Relaxed structures: P-3m1 SiTe2(0001) on P63mc ZnO(0001)A

3 cells of SiTe2(0001) on 4 of ZnO(0001)A, with [01-10] along [11-20]; the film is strained by −1.4% and −1.4% in the plane and +1.7% along its normal. The learned potential PET-MAD placed the film on the substrate, for up to three pairs of terminations. DFT then relaxed up to 6 Å on each side of the interface, with the rest of the substrate held and the rest of the film rigid, and the same atoms of each slab alone.

The interface (36 O, 6 Si, 12 Te and 36 Zn atoms), relaxed in r2SCAN+rVV10:
90
Lattice="6.4641 0 0 -3.232 5.5981 0 0 0 48" pbc="T T F"
O 1.612 0.902 7.059
O -0.032 3.749 7.064
O 3.259 3.75 7.062
Zn 0.236 2.005 7.64
Zn 2.99 2.005 7.637
Zn 1.613 4.393 7.63
Zn -1.618 4.667 7.568
O -0.012 1.861 9.58
O 3.242 1.861 9.576
O -1.617 4.666 9.617
O 1.615 4.678 9.573
Zn 1.615 0.912 10.216
Zn 4.846 0.931 10.219
Zn -0.019 3.743 10.215
Zn 3.249 3.742 10.214
O 1.616 0.933 12.185
O 4.848 0.933 12.185
O 0 3.732 12.185
O 3.232 3.732 12.185
Zn 0 1.866 12.811
Zn 3.232 1.866 12.811
Zn -1.616 4.665 12.811
Zn 1.616 4.665 12.811
O 0 1.866 14.787
O 3.232 1.866 14.787
O -1.616 4.665 14.787
O 1.616 4.665 14.787
Zn 1.616 0.933 15.412
Zn 4.848 0.933 15.412
Zn 0 3.732 15.412
Zn 3.232 3.732 15.412
O 1.616 0.933 17.387
O 4.848 0.933 17.387
O 0 3.732 17.387
O 3.232 3.732 17.387
Zn 0 1.866 18.013
Zn 3.232 1.866 18.013
Zn -1.616 4.665 18.013
Zn 1.616 4.665 18.013
O 0 1.866 19.988
O 3.232 1.866 19.988
O -1.616 4.665 19.988
O 1.616 4.665 19.988
Zn 1.616 0.933 20.614
Zn 4.848 0.933 20.614
Zn 0 3.732 20.614
Zn 3.232 3.732 20.614
O 1.616 0.933 22.589
O 4.848 0.933 22.589
O 0 3.732 22.589
O 3.232 3.732 22.589
Zn 0 1.866 23.215
Zn 3.232 1.866 23.215
Zn -1.616 4.665 23.215
Zn 1.616 4.665 23.215
O 0.012 1.879 25.206
O 3.262 1.881 25.19
O -1.63 4.679 25.19
O 1.632 4.653 25.188
Zn 1.647 0.947 25.789
Zn 4.859 0.917 25.794
Zn 3.239 3.733 25.844
Zn -0.006 3.762 25.789
O 4.875 0.876 27.771
O 1.694 0.975 27.765
O 3.242 3.729 27.841
O -0.035 3.813 27.766
Zn 0.02 1.894 28.25
Zn 3.3 1.858 28.468
Zn 1.609 4.64 28.477
Zn -1.625 4.729 28.461
O 0.03 2.021 30.155
Te -2.305 5.272 31.046
Te 4.066 1.603 31.064
Te 0.923 3.521 31.07
Si 2.004 1.597 32.699
Si -1.278 3.496 32.703
Si 1.969 5.322 32.995
Te 3.094 3.381 34.342
Te -0.265 5.324 34.34
Te -0.179 1.591 34.352
Te 4.163 1.583 37.922
Te 0.931 3.449 37.922
Te -2.301 5.315 37.922
Si 2.012 1.593 39.567
Si -1.22 3.459 39.567
Si 2.012 5.325 39.567
Te -0.142 1.587 41.195
Te 3.09 3.453 41.195
Te -0.142 5.319 41.195

The strained slab of P-3m1 SiTe2(0001) alone (6 Si and 12 Te atoms), relaxed in r2SCAN+rVV10:
18
Lattice="6.4641 0 0 -3.232 5.5981 0 0 0 23.04" pbc="T T F"
Te 4.387 1.746 6.478
Te 1.154 3.612 6.477
Te -2.077 5.479 6.478
Si 2.22 1.726 8.099
Si -1.013 3.59 8.099
Si 2.22 5.456 8.099
Te 0.057 1.71 9.722
Te 3.289 3.576 9.723
Te 0.057 5.442 9.721
Te 4.358 1.702 13.199
Te 1.126 3.568 13.199
Te -2.106 5.434 13.199
Si 2.206 1.712 14.844
Si -1.026 3.578 14.844
Si 2.206 5.444 14.844
Te 0.052 1.706 16.472
Te 3.284 3.572 16.472
Te 0.052 5.438 16.472

The interface (36 O, 6 Si, 12 Te and 36 Zn atoms), relaxed in r2SCAN+rVV10:
90
Lattice="6.4641 0 0 -3.232 5.5981 0 0 0 48" pbc="T T F"
Zn -1.612 2.805 6.592
O 4.848 1.049 7.424
O -0.094 3.686 7.426
O 3.323 3.683 7.428
O 1.618 0.936 7.508
Zn 1.617 4.669 7.829
Zn 0.112 1.801 8.2
Zn 3.119 1.805 8.198
Zn -1.618 4.797 8.203
O 1.617 4.664 9.903
O -0.005 1.868 10.145
O 3.227 1.868 10.146
O -1.617 4.663 10.147
Zn 1.614 0.933 10.738
Zn 4.846 0.889 10.694
Zn 0.038 3.752 10.695
Zn 3.193 3.752 10.696
O 1.616 0.933 12.68
O 4.848 0.933 12.68
O 0 3.732 12.68
O 3.232 3.732 12.68
Zn 0 1.866 13.306
Zn 3.232 1.866 13.306
Zn -1.616 4.665 13.306
Zn 1.616 4.665 13.306
O 0 1.866 15.281
O 3.232 1.866 15.281
O -1.616 4.665 15.281
O 1.616 4.665 15.281
Zn 1.616 0.933 15.906
Zn 4.848 0.933 15.906
Zn 0 3.732 15.906
Zn 3.232 3.732 15.906
O 1.616 0.933 17.882
O 4.848 0.933 17.882
O 0 3.732 17.882
O 3.232 3.732 17.882
Zn 0 1.866 18.507
Zn 3.232 1.866 18.507
Zn -1.616 4.665 18.507
Zn 1.616 4.665 18.507
O 0 1.866 20.483
O 3.232 1.866 20.483
O -1.616 4.665 20.483
O 1.616 4.665 20.483
Zn 1.616 0.933 21.108
Zn 4.848 0.933 21.108
Zn 0 3.732 21.108
Zn 3.232 3.732 21.108
O 1.616 0.933 23.084
O 4.848 0.933 23.084
O 0 3.732 23.084
O 3.232 3.732 23.084
Zn 0 1.866 23.709
Zn 3.232 1.866 23.709
Zn -1.616 4.665 23.709
Zn 1.616 4.665 23.709
O 1.617 4.668 25.648
O -0.023 1.838 25.682
O 3.222 1.906 25.682
O -1.574 4.662 25.682
Zn 1.619 0.937 26.232
Zn 0.061 3.714 26.348
Zn 3.222 3.796 26.347
Zn 4.806 0.894 26.351
O 1.621 0.94 28.281
O 4.72 0.967 28.285
O 0.046 3.607 28.284
O 3.325 3.842 28.282
Zn -0.089 1.762 28.636
Zn 3.189 2.01 28.625
Zn -1.47 4.645 28.623
Te -0.472 0.989 31.496
Te 2.749 2.849 31.498
Te -0.476 4.725 31.493
Si 3.797 0.985 33.123
Si 0.581 2.805 33.125
Si -2.615 4.703 33.12
Te -1.578 2.817 34.74
Te 1.656 4.679 34.71
Te 1.656 0.948 34.762
Te 5.923 0.868 38.294
Te 2.691 2.734 38.294
Te -0.541 4.6 38.294
Si 3.771 0.878 39.939
Si 0.539 2.744 39.939
Si 3.771 4.61 39.939
Te 1.617 0.872 41.567
Te 4.849 2.738 41.567
Te 1.617 4.604 41.567
